Relaxed structures from a DFT study of interstitial O in amorphous InGaZnO4 of low density (5.24 g/cm³)

They can include metastable forms and reference structures, such as a clean host or a free molecule. Learned potentials proposed many of the starting structures, and made any amorphous part.

A periodic cell (Ga24In24O97Zn24), relaxed in r2SCAN:
169
Lattice="13.1922 0 0 0 13.1922 0 0 0 13.1922" pbc="T T T"
O 3.613 1.792 0.022
Ga 8.221 0.744 0.429
O 11.476 2.716 0.388
O 1.302 3.541 0.358
O 9.912 6.797 0.368
O 6.138 8.261 0.399
O 12.29 11.721 0.477
O 2.701 12.529 0.486
In 11.604 0.513 0.581
O 7.228 5.384 0.905
O 0.539 0.775 1.007
Ga 9.846 3.354 1.082
Zn 12.636 4.094 1.085
O 12.849 6.038 1.285
O 8.449 2.274 1.421
Zn 7.213 11.194 1.441
O 1.423 9.8 1.541
In 1.003 11.869 1.599
Zn 4.455 6.286 1.725
O 5.362 12.132 1.651
O 3.369 4.645 1.811
O 8.35 12.712 1.793
In 4.081 0.593 1.936
O 2.731 7.334 2.002
Zn 1.096 2.221 2.212
In 10.862 6.578 2.198
Zn 5.938 8.628 2.306
O 10.379 4.493 2.441
In 1.537 5.693 2.461
O 10.953 0.462 2.602
Ga 7.463 5.89 2.62
O 4.278 9.593 2.666
Ga 2.565 8.993 2.792
O 5.47 1.957 2.898
O 0.437 3.932 2.875
O 7.231 9.921 2.901
O 2.795 1.879 2.96
Zn 7.332 2.405 2.982
O 5.817 6.739 3.004
Zn 4.107 3.353 3.096
O 8.916 6.944 3.147
O 0.058 11.895 3.429
O 3.055 12.366 3.378
Ga 9.268 13.175 3.361
O 7.263 4.293 3.539
O 11.935 7.616 3.664
In 4.842 11.286 3.696
Ga 12.283 0.194 3.871
Zn 8.348 8.731 3.961
O 0.391 1.481 4.113
O 8.649 1.494 4.267
Zn 10.076 4.618 4.35
O 1.352 6.296 4.45
O 6.091 12.802 4.385
O 1.828 9.306 4.468
Zn 11.476 9.113 4.648
O 9.177 11.76 4.553
In 2.268 0.569 4.715
O 4.192 4.386 4.676
Zn 5.077 6.058 4.763
Zn 5.453 1.309 4.931
In 0.07 3.429 4.939
Ga 12.789 6.554 4.93
Zn 0.768 10.866 4.928
O 11.873 5.01 4.966
O 9.728 9.168 5.336
O 11.326 0.16 5.383
Ga 7.22 4.16 5.361
O 4.276 7.684 5.368
O 7.259 8.086 5.445
In 7.318 11.558 5.529
O 5.529 10.445 5.552
O 3.715 1.639 5.723
In 2.286 7.697 5.718
O 8.919 4.779 5.77
O 12.264 10.326 5.846
O 6.715 2.515 5.93
Zn 10.662 11.58 5.853
Ga 5.651 8.693 6.016
O 1.448 12.315 6.043
Ga 8.256 1.497 6.107
Ga 3.486 3.455 6.1
O 1.692 3.833 6.179
O 6.359 5.561 6.202
Zn 8.134 6.539 6.202
O 0.081 7.485 6.507
O 12.445 2.753 6.769
O 7.688 13.135 6.854
Ga 9.32 9.064 7.118
In 11.378 1.121 7.208
O 9.474 2.212 7.355
O 8.002 10.399 7.418
Zn 12.466 9.162 7.521
O 4.356 3.886 7.627
O 9.047 7.335 7.682
O 10.458 12.447 7.739
Zn 0.689 3.406 7.817
O 2.556 7.179 7.79
Ga 1.229 12.183 7.83
O 5.589 8.587 7.898
Zn 6 4.828 7.964
Ga 0.824 6.7 8.112
O 10.678 9.658 8.251
Zn 8.535 12.303 8.312
O 13.082 0.197 8.471
O 0.366 10.638 8.524
Ga 9.186 3.433 8.745
Ga 6.843 9.668 8.714
O 2.795 12.519 8.698
O 7.745 4.611 8.792
O 0.213 5.16 8.819
O 1.848 2.777 9.205
In 4.172 7.686 9.163
O 13.054 7.885 9.165
In 11.677 11.566 9.162
O 10.306 4.812 9.504
O 4.964 5.713 9.49
In 8.78 6.418 9.532
Zn 2.707 1.02 9.62
In 3.765 3.806 9.586
O 6.068 11.062 9.579
O 3.062 9.447 9.65
In 4.034 11.293 9.772
O 4.395 1.85 9.941
Zn 11.866 6.215 9.875
O 7.973 8.785 9.858
Zn 9.907 9.321 10.123
Ga 13.009 0.949 10.227
O 9.523 2.295 10.231
In 1.032 9.27 10.188
O 8.572 12.481 10.194
O 12.428 2.67 10.272
O 10.434 7.371 10.607
O 11.49 13.153 10.63
In 0.798 4.053 10.687
O 11.557 10.259 10.745
Ga 9.722 0.558 10.829
O 5.36 7.982 10.975
O 1.379 0.455 11.061
O 2.676 4.748 11.12
Zn 6.88 12.12 11.17
In 10.885 3.649 11.274
In 5.773 5.692 11.446
O 7.743 6.386 11.421
O 4.603 12.516 11.383
O 12.455 5.27 11.582
In 5.201 1.563 11.77
O 5.231 3.73 11.891
O 1.423 7.795 11.928
In 7.259 8.936 11.916
O 0.908 10.472 11.903
O 9.242 9.409 12.194
O 6.933 0.641 12.344
O 1.111 2.66 12.381
Ga 10.436 8.073 12.371
Ga 12.277 10.418 12.414
O 9.808 0.602 12.68
O 9.444 4.167 12.651
Zn 13.131 6.836 12.694
Ga 4.562 8.042 12.651
O 6.638 10.852 12.683
Ga 1.92 0.885 12.789
O 3.566 9.546 12.798
Ga 8.539 5.719 12.95
O 4.327 6.233 12.943
In 3.409 4.075 12.972
O 12.055 8.624 13.004
Ga 1.755 9.228 13.021
In 4.514 11.369 13.126

A periodic cell (Ga24In24O97Zn24), relaxed in HSE06:
169
Lattice="13.1922 0 0 0 13.1922 0 0 0 13.1922" pbc="T T T"
O 3.614 1.784 0.03
O 9.934 6.753 0.344
Ga 8.225 0.756 0.422
O 11.485 2.698 0.446
O 1.307 3.529 0.357
O 6.116 8.28 0.373
O 12.277 11.72 0.454
O 2.683 12.529 0.499
In 11.593 0.51 0.6
O 7.243 5.389 0.89
O 0.525 0.769 1.002
Ga 9.859 3.352 1.091
Zn 12.646 4.088 1.114
O 12.857 6.035 1.296
O 8.454 2.28 1.415
Zn 7.211 11.206 1.434
O 1.427 9.807 1.525
In 0.967 11.862 1.56
O 5.346 12.131 1.639
Zn 4.436 6.293 1.709
O 3.361 4.648 1.805
O 8.355 12.722 1.784
In 4.082 0.585 1.956
O 2.715 7.334 2.017
Zn 1.103 2.209 2.219
In 10.846 6.568 2.187
Zn 5.927 8.632 2.288
O 10.383 4.497 2.449
In 1.537 5.691 2.471
O 10.961 0.423 2.614
Ga 7.461 5.892 2.602
O 4.272 9.594 2.687
Ga 2.561 8.999 2.785
O 5.469 1.953 2.902
O 0.457 3.926 2.892
O 7.227 9.916 2.876
O 2.799 1.869 2.961
Zn 7.333 2.413 2.974
O 5.812 6.735 2.982
Zn 4.101 3.351 3.097
O 8.907 6.96 3.103
O 0.097 11.904 3.415
O 3.116 12.385 3.42
Ga 9.266 13.162 3.36
O 7.266 4.302 3.531
O 11.903 7.571 3.681
In 4.868 11.281 3.696
Ga 12.302 0.182 3.873
Zn 8.33 8.723 3.954
O 0.405 1.469 4.124
O 8.661 1.485 4.261
Zn 10.116 4.606 4.37
O 6.11 12.794 4.386
O 1.352 6.304 4.451
O 1.828 9.293 4.465
Zn 11.445 9.083 4.648
O 9.172 11.76 4.565
In 2.28 0.559 4.724
O 4.184 4.392 4.675
Zn 5.09 6.063 4.76
Zn 5.458 1.302 4.93
In 0.097 3.409 4.949
Ga 12.793 6.535 4.938
Zn 0.773 10.862 4.926
O 11.905 4.979 4.996
Ga 7.236 4.165 5.348
O 9.708 9.146 5.35
O 11.354 0.14 5.387
O 4.277 7.676 5.397
O 7.236 8.063 5.426
O 5.553 10.446 5.546
In 7.32 11.575 5.547
O 3.715 1.642 5.715
In 2.29 7.694 5.709
O 8.923 4.797 5.755
O 12.262 10.304 5.821
O 6.738 2.518 5.911
Zn 10.67 11.573 5.854
Ga 5.652 8.698 6.017
O 1.453 12.31 6.05
Ga 8.268 1.498 6.096
Ga 3.493 3.454 6.096
O 1.701 3.83 6.184
O 6.36 5.54 6.203
Zn 8.118 6.54 6.22
O 0.078 7.475 6.509
O 12.467 2.722 6.766
O 7.696 13.148 6.856
Ga 9.311 9.063 7.131
In 11.393 1.106 7.197
O 9.496 2.205 7.341
O 8.004 10.404 7.422
Zn 12.466 9.171 7.518
O 4.353 3.865 7.633
O 8.982 7.354 7.722
O 10.473 12.444 7.743
Zn 0.688 3.423 7.82
O 2.553 7.205 7.787
Ga 1.227 12.188 7.835
O 5.594 8.607 7.9
Zn 6.001 4.804 7.965
Ga 0.828 6.71 8.108
O 10.678 9.65 8.244
Zn 8.547 12.318 8.313
O 13.086 0.199 8.476
O 0.359 10.646 8.537
Ga 9.194 3.414 8.733
Ga 6.835 9.697 8.718
O 2.79 12.525 8.703
O 7.759 4.587 8.774
O 0.233 5.173 8.826
In 4.188 7.689 9.143
O 1.841 2.781 9.214
O 13.073 7.896 9.17
In 11.679 11.568 9.169
O 10.315 4.803 9.487
O 4.951 5.706 9.49
In 8.788 6.373 9.534
O 6.05 11.106 9.542
Zn 2.717 1.025 9.638
In 3.742 3.809 9.574
O 3.081 9.454 9.647
In 4.033 11.306 9.759
Zn 11.877 6.229 9.88
O 7.949 8.857 9.896
O 4.392 1.881 9.977
Zn 9.88 9.319 10.126
Ga 13.012 0.952 10.229
O 9.536 2.299 10.226
In 1.071 9.258 10.177
O 8.556 12.521 10.192
O 12.436 2.672 10.303
O 10.414 7.368 10.598
O 11.488 13.166 10.609
In 0.8 4.048 10.698
Ga 9.728 0.566 10.832
O 11.467 10.308 10.761
O 5.351 7.976 10.957
O 1.378 0.468 11.07
O 2.679 4.718 11.13
Zn 6.855 12.152 11.155
In 10.886 3.663 11.25
In 5.753 5.695 11.443
O 7.738 6.323 11.389
O 4.585 12.517 11.377
O 12.462 5.273 11.569
In 5.205 1.599 11.794
O 5.243 3.745 11.949
O 1.428 7.804 11.93
In 7.245 8.975 11.929
O 0.874 10.454 11.875
O 9.218 9.376 12.252
O 6.922 0.665 12.352
O 1.117 2.671 12.403
Ga 10.419 8.055 12.369
Ga 12.248 10.408 12.398
Ga 4.549 8.056 12.622
O 9.814 0.606 12.681
O 9.476 4.152 12.652
Zn 13.135 6.837 12.704
O 6.62 10.876 12.668
Ga 1.918 0.888 12.797
O 3.56 9.564 12.789
Ga 8.544 5.693 12.925
O 4.317 6.253 12.927
In 3.411 4.071 12.982
O 12.041 8.617 12.976
Ga 1.751 9.244 13.006
In 4.501 11.388 13.116

A periodic cell (Ga24In24O97Zn24, charge -1, net moment 1 μB), relaxed in r2SCAN:
169
Lattice="13.1922 0 0 0 13.1922 0 0 0 13.1922" pbc="T T T"
O 3.769 1.663 0.137
O 1.206 4.929 0.209
Ga 8.227 0.754 0.414
O 11.504 2.75 0.436
O 9.777 6.863 0.375
O 6.158 8.263 0.381
O 12.259 11.745 0.461
O 2.672 12.51 0.516
In 11.607 0.552 0.579
O 7.187 5.356 0.909
O 0.539 0.824 0.974
Zn 12.706 4.147 0.991
Ga 9.858 3.375 1.096
O 8.466 2.269 1.421
O 12.614 6.119 1.399
Zn 7.213 11.194 1.426
O 1.405 9.775 1.547
In 0.966 11.847 1.537
Zn 4.476 6.243 1.696
O 5.38 12.098 1.659
O 3.464 4.576 1.767
O 8.367 12.709 1.77
In 4.12 0.565 1.988
O 2.747 7.311 1.97
In 10.736 6.608 2.215
Zn 1.061 2.116 2.305
In 1.557 5.622 2.312
Zn 5.932 8.614 2.288
O 10.223 4.526 2.476
O 10.973 0.448 2.609
Ga 7.443 5.877 2.619
O 4.272 9.572 2.655
O 0.444 3.852 2.8
Ga 2.563 8.957 2.777
O 7.19 9.94 2.914
O 2.799 1.853 2.995
O 5.5 1.922 2.96
Zn 7.349 2.412 2.978
O 5.805 6.739 2.999
Zn 4.14 3.328 3.06
O 8.834 6.996 3.164
Ga 9.268 13.18 3.346
O 0.106 11.888 3.415
O 3.13 12.348 3.432
O 7.226 4.289 3.545
O 11.816 7.586 3.741
In 4.896 11.242 3.695
Ga 12.293 0.152 3.883
Zn 8.312 8.768 3.991
O 0.404 1.437 4.159
O 8.681 1.508 4.261
O 1.339 6.244 4.336
Zn 10.092 4.55 4.386
O 6.127 12.78 4.396
O 1.822 9.26 4.454
O 9.17 11.779 4.543
In 2.301 0.525 4.748
O 4.214 4.34 4.673
Zn 5.059 6.031 4.739
Zn 11.461 9.088 4.714
In 0.12 3.412 4.932
Ga 12.791 6.504 4.865
Zn 0.787 10.831 4.921
Zn 5.468 1.282 4.954
O 11.895 4.942 4.954
O 11.349 0.109 5.398
Ga 7.209 4.145 5.362
O 4.267 7.659 5.353
O 9.698 9.271 5.363
O 7.268 8.109 5.499
O 5.535 10.427 5.568
In 7.329 11.542 5.554
In 2.264 7.614 5.666
O 3.731 1.604 5.764
O 8.911 4.757 5.779
O 6.734 2.497 5.945
O 12.286 10.31 5.866
Zn 10.641 11.543 5.858
Ga 5.626 8.671 6.027
Ga 8.279 1.485 6.098
Ga 3.503 3.426 6.099
O 1.45 12.279 6.061
O 1.714 3.837 6.195
O 6.356 5.562 6.18
Zn 8.133 6.525 6.19
O 0.098 7.416 6.46
O 12.495 2.711 6.772
O 7.712 13.131 6.862
Ga 9.293 9.058 7.139
In 11.408 1.094 7.209
O 9.51 2.203 7.328
O 7.987 10.401 7.449
Zn 12.474 9.137 7.524
O 4.38 3.847 7.622
O 9.069 7.314 7.664
O 10.463 12.436 7.748
Zn 0.71 3.4 7.85
O 2.551 7.136 7.752
Zn 6.006 4.825 7.944
O 5.543 8.591 7.903
Ga 1.235 12.163 7.851
Ga 0.824 6.65 8.088
O 10.672 9.649 8.251
Zn 8.538 12.293 8.33
O 13.102 0.191 8.511
O 0.361 10.625 8.53
Ga 9.198 3.43 8.703
Ga 6.811 9.647 8.721
O 2.784 12.493 8.745
O 7.751 4.593 8.759
O 0.189 5.132 8.817
O 13.048 7.869 9.111
O 1.833 2.74 9.249
In 4.126 7.657 9.157
In 11.686 11.559 9.168
O 5.019 5.74 9.427
O 10.303 4.806 9.458
In 8.767 6.405 9.519
In 3.763 3.791 9.572
O 6.05 11.043 9.59
Zn 2.717 1.001 9.664
O 3.009 9.409 9.662
Zn 11.863 6.218 9.843
O 7.961 8.747 9.832
In 4.009 11.238 9.811
O 4.411 1.828 9.944
Zn 9.919 9.3 10.115
O 9.547 2.295 10.197
In 0.969 9.248 10.216
O 8.565 12.492 10.207
Ga 13.042 0.941 10.277
O 12.479 2.651 10.464
O 10.42 7.357 10.595
O 11.498 13.143 10.633
O 11.612 10.221 10.724
Ga 9.733 0.565 10.82
In 0.826 4.076 10.79
O 2.677 4.976 10.882
O 5.348 8.009 10.959
O 1.407 0.483 11.148
Zn 6.843 12.138 11.167
In 10.862 3.686 11.25
In 5.729 5.714 11.403
O 7.715 6.346 11.394
O 4.602 12.491 11.385
O 12.372 5.281 11.534
In 5.199 1.607 11.796
O 5.09 3.772 11.816
O 1.359 7.79 11.927
In 7.27 8.952 11.898
O 0.9 10.473 11.931
O 9.265 9.416 12.13
O 6.947 0.67 12.322
Ga 10.447 8.054 12.367
Ga 12.259 10.403 12.427
O 1.59 2.854 12.457
Ga 4.57 8.072 12.643
O 9.821 0.643 12.67
O 9.44 4.176 12.662
O 6.637 10.855 12.678
Zn 0.027 6.676 12.783
O 3.544 9.55 12.799
Ga 2.008 0.977 12.85
In 3.24 4.237 12.859
Ga 8.487 5.709 12.943
O 4.314 6.271 12.915
O 12.03 8.64 13.033
Ga 1.732 9.2 13.029
In 4.482 11.382 13.141

A periodic cell (Ga24In24O97Zn24, charge -1, net moment 1 μB), relaxed in HSE06:
169
Lattice="13.1922 0 0 0 13.1922 0 0 0 13.1922" pbc="T T T"
O 3.785 1.596 0.151
O 1.191 4.844 0.211
O 9.824 6.792 0.342
Ga 8.233 0.759 0.409
O 6.124 8.288 0.359
O 12.255 11.744 0.442
O 11.508 2.727 0.497
O 2.64 12.48 0.521
In 11.603 0.547 0.598
O 7.204 5.364 0.89
O 0.534 0.823 0.971
Zn 12.686 4.145 1.046
Ga 9.863 3.367 1.103
O 8.466 2.271 1.415
O 12.641 6.124 1.407
Zn 7.201 11.204 1.418
O 1.396 9.775 1.532
In 0.934 11.837 1.517
Zn 4.454 6.256 1.69
O 5.354 12.08 1.651
O 3.454 4.585 1.765
O 8.366 12.714 1.765
In 4.132 0.556 2.013
O 2.721 7.305 1.974
In 10.745 6.597 2.199
Zn 1.07 2.107 2.315
In 1.55 5.614 2.316
Zn 5.917 8.617 2.274
O 10.248 4.524 2.475
O 10.979 0.407 2.619
Ga 7.444 5.88 2.598
O 4.258 9.559 2.689
O 0.46 3.847 2.828
Ga 2.547 8.954 2.769
O 7.186 9.931 2.89
O 2.804 1.838 2.998
O 5.5 1.922 2.965
Zn 7.35 2.414 2.973
O 5.803 6.731 2.979
Zn 4.129 3.327 3.062
O 8.838 7.004 3.106
Ga 9.268 13.158 3.346
O 0.131 11.894 3.408
O 7.242 4.297 3.534
O 3.172 12.363 3.467
In 4.906 11.231 3.696
O 11.797 7.548 3.754
Ga 12.307 0.143 3.888
Zn 8.3 8.751 3.974
O 0.414 1.427 4.172
O 8.688 1.488 4.254
O 1.344 6.251 4.336
Zn 10.132 4.556 4.393
O 6.13 12.768 4.396
O 1.816 9.248 4.45
O 9.169 11.771 4.558
O 4.204 4.345 4.672
Zn 5.075 6.031 4.74
Zn 11.434 9.064 4.711
In 2.31 0.517 4.758
In 0.139 3.394 4.949
Ga 12.801 6.491 4.871
Zn 0.79 10.829 4.925
Zn 5.474 1.275 4.955
O 11.927 4.921 4.978
Ga 7.233 4.149 5.347
O 11.37 0.099 5.404
O 4.267 7.645 5.382
O 9.68 9.229 5.369
O 7.239 8.073 5.457
O 5.556 10.424 5.561
In 7.329 11.557 5.562
In 2.268 7.612 5.657
O 3.732 1.604 5.756
O 8.921 4.781 5.758
O 12.28 10.292 5.846
O 6.759 2.501 5.923
Zn 10.652 11.542 5.866
Ga 5.629 8.673 6.021
Ga 8.292 1.483 6.087
Ga 3.508 3.423 6.095
O 1.455 12.276 6.07
O 1.72 3.825 6.204
O 6.359 5.534 6.184
Zn 8.116 6.528 6.208
O 0.104 7.411 6.461
O 12.507 2.694 6.779
O 7.718 13.14 6.858
Ga 9.294 9.06 7.149
In 11.421 1.085 7.202
O 9.527 2.196 7.316
O 7.993 10.406 7.441
Zn 12.476 9.156 7.532
O 4.375 3.827 7.628
O 8.993 7.338 7.705
O 2.552 7.159 7.75
O 10.48 12.437 7.756
Zn 0.705 3.419 7.861
Zn 6.008 4.795 7.947
O 5.561 8.603 7.897
Ga 1.234 12.178 7.859
Ga 0.831 6.664 8.083
O 10.674 9.643 8.245
Zn 8.549 12.309 8.329
O 13.108 0.204 8.517
O 0.357 10.643 8.555
Ga 9.207 3.411 8.695
O 7.768 4.569 8.743
Ga 6.81 9.68 8.716
O 2.785 12.512 8.742
O 0.205 5.153 8.823
In 4.154 7.657 9.128
O 13.073 7.889 9.114
In 11.691 11.573 9.182
O 1.82 2.746 9.266
O 10.312 4.799 9.442
O 5.013 5.731 9.426
In 8.777 6.364 9.52
O 6.038 11.095 9.534
In 3.731 3.798 9.555
O 3.046 9.417 9.644
Zn 2.731 1.008 9.698
Zn 11.875 6.236 9.842
In 4.016 11.258 9.778
O 7.935 8.829 9.876
O 4.406 1.873 9.997
Zn 9.876 9.312 10.125
O 9.568 2.3 10.19
In 1.036 9.227 10.2
O 8.549 12.536 10.203
Ga 13.053 0.955 10.283
O 12.498 2.661 10.521
O 10.4 7.361 10.578
O 11.503 13.172 10.613
Ga 9.741 0.574 10.826
In 0.835 4.081 10.821
O 11.476 10.3 10.753
O 2.683 4.969 10.885
O 5.337 7.997 10.944
Zn 6.815 12.174 11.148
O 1.407 0.491 11.158
In 10.867 3.704 11.227
In 5.716 5.723 11.399
O 7.714 6.282 11.363
O 4.586 12.481 11.366
O 12.377 5.293 11.523
In 5.213 1.661 11.833
O 5.108 3.797 11.895
O 1.369 7.794 11.931
In 7.245 8.995 11.913
O 0.855 10.447 11.888
O 9.226 9.377 12.203
O 6.94 0.696 12.329
Ga 10.422 8.037 12.359
Ga 12.225 10.398 12.408
O 1.648 2.86 12.464
Ga 4.548 8.088 12.615
O 9.83 0.638 12.675
O 9.464 4.147 12.655
O 6.615 10.885 12.66
Zn 13.19 6.699 12.775
O 3.53 9.568 12.789
Ga 2.015 0.957 12.862
In 3.25 4.268 12.862
Ga 8.499 5.677 12.916
O 4.306 6.292 12.905
O 12.013 8.632 12.994
Ga 1.719 9.217 13.014
In 4.459 11.405 13.123

A periodic cell (Ga24In24O97Zn24, charge -1, net moment 1 μB), relaxed in r2SCAN:
169
Lattice="13.1922 0 0 0 13.1922 0 0 0 13.1922" pbc="T T T"
In 4.448 11.326 0.03
O 6.307 0.976 0.176
O 11.506 2.677 0.287
In 11.54 0.451 0.374
O 9.905 6.733 0.351
O 6.066 8.312 0.43
O 2.654 12.382 0.531
O 12.254 11.685 0.57
Ga 8.071 0.81 0.652
Zn 12.927 3.948 0.816
O 0.553 0.788 0.926
O 7.199 5.407 0.949
Ga 9.961 3.348 1.097
O 12.882 5.936 1.261
O 8.576 2.313 1.56
O 1.372 9.727 1.56
Zn 7.162 11.214 1.551
In 4.663 0.867 1.658
O 3.369 4.543 1.738
Zn 4.495 6.18 1.712
In 0.988 11.818 1.714
O 5.248 12.053 1.802
O 2.768 7.271 1.987
O 8.234 12.747 1.98
Zn 1.243 2.04 2.237
In 10.917 6.532 2.162
In 1.559 5.628 2.397
Zn 5.9 8.635 2.371
O 10.945 0.497 2.499
O 10.371 4.5 2.463
Ga 7.506 5.95 2.642
O 0.589 3.773 2.742
O 4.226 9.569 2.688
O 3.008 1.571 2.834
Ga 2.525 8.916 2.799
O 7.272 9.866 2.901
O 5.61 2.142 3.02
O 5.814 6.725 3.006
Zn 7.476 2.543 3.082
Zn 4.007 3.299 3.11
O 8.971 6.974 3.144
Ga 9.339 0.013 3.422
O 13.049 11.795 3.437
O 7.393 4.394 3.637
O 11.948 7.582 3.653
O 2.586 11.933 3.681
Ga 12.262 0.206 3.783
In 4.581 11.306 3.767
Zn 8.424 8.749 3.975
O 0.466 1.415 4.066
O 8.671 1.502 4.34
Zn 10.067 4.636 4.36
O 1.364 6.215 4.386
O 1.759 9.209 4.467
O 5.847 12.829 4.462
O 4.092 4.414 4.63
O 9.15 11.762 4.593
Zn 5.082 6.032 4.746
Zn 11.574 9.072 4.694
In 2.301 0.487 4.751
In 0.125 3.386 4.874
O 11.918 4.933 4.867
Ga 12.81 6.497 4.888
Zn 0.898 10.935 4.898
Zn 5.452 1.415 4.974
O 11.235 0.244 5.256
Ga 7.31 4.198 5.449
O 4.263 7.642 5.382
O 7.25 8.116 5.418
O 9.794 9.107 5.372
O 5.476 10.427 5.515
In 7.229 11.591 5.46
O 3.659 1.7 5.689
In 2.26 7.617 5.703
Zn 10.746 11.583 5.785
O 8.996 4.845 5.857
O 12.321 10.325 5.867
O 6.747 2.558 5.984
Ga 5.627 8.683 6.003
Ga 3.425 3.512 6.092
Ga 8.257 1.487 6.157
O 1.646 3.905 6.201
O 6.369 5.59 6.192
Zn 8.143 6.601 6.191
O 1.261 12.43 6.169
O 0.075 7.421 6.454
O 12.503 2.713 6.721
O 7.644 13.122 6.86
In 11.392 1.118 7.149
Ga 9.294 9.096 7.136
O 9.487 2.209 7.371
O 7.933 10.401 7.38
O 4.375 3.901 7.572
Zn 12.376 9.329 7.608
O 10.568 12.434 7.614
O 8.933 7.388 7.74
O 2.515 7.165 7.793
Zn 0.627 3.485 7.86
Zn 6.008 4.864 7.947
O 5.531 8.614 7.889
Ga 1.04 12.255 7.955
Ga 0.76 6.737 8.092
Zn 8.639 12.234 8.183
O 10.567 9.722 8.32
O 12.916 0.275 8.695
Ga 6.786 9.693 8.698
O 0.19 10.754 8.672
Ga 9.184 3.424 8.761
O 7.73 4.583 8.8
O 2.639 12.562 8.799
O 0.158 5.216 8.855
O 12.983 7.962 9.098
O 1.823 2.861 9.227
In 4.107 7.704 9.158
O 5 5.767 9.411
In 11.421 11.751 9.412
In 3.757 3.835 9.516
O 10.279 4.817 9.508
O 5.952 11.09 9.527
Zn 2.647 1.106 9.638
In 8.748 6.402 9.551
O 2.959 9.457 9.64
In 3.896 11.3 9.809
O 4.386 1.858 9.866
Zn 11.823 6.263 9.863
O 7.876 8.882 9.921
O 9.222 12.196 9.989
O 9.587 2.274 10.215
In 0.912 9.327 10.206
Zn 9.812 9.398 10.177
Ga 12.958 1.043 10.432
O 12.504 2.79 10.414
O 10.373 7.412 10.589
In 0.836 4.178 10.821
O 11.517 10.265 10.831
Ga 9.473 0.572 10.931
O 2.746 4.933 10.956
O 5.287 7.981 10.993
O 11.522 0.127 11.143
O 7.284 0.635 11.062
Zn 6.615 12.032 11.115
O 1.409 0.709 11.183
In 10.873 3.688 11.293
In 5.717 5.717 11.389
O 7.71 6.362 11.435
O 4.543 12.463 11.44
In 5.312 1.604 11.64
O 12.373 5.373 11.572
O 5.181 3.75 11.799
O 1.349 7.822 11.909
O 0.857 10.497 11.945
In 7.203 8.954 11.97
O 9.187 9.384 12.261
Ga 10.387 8.045 12.374
Ga 12.235 10.398 12.501
O 9.404 4.114 12.674
Zn 13.087 6.851 12.719
Ga 4.503 8.015 12.681
O 6.596 10.917 12.722
O 9.522 0.537 12.771
O 3.518 9.525 12.793
Ga 2.021 0.742 12.894
O 1.259 3.568 12.884
In 3.314 4.074 12.853
O 4.319 6.205 12.946
Ga 8.501 5.668 12.965
Ga 1.71 9.233 13.024
O 3.593 1.775 13.11
O 11.992 8.597 13.059
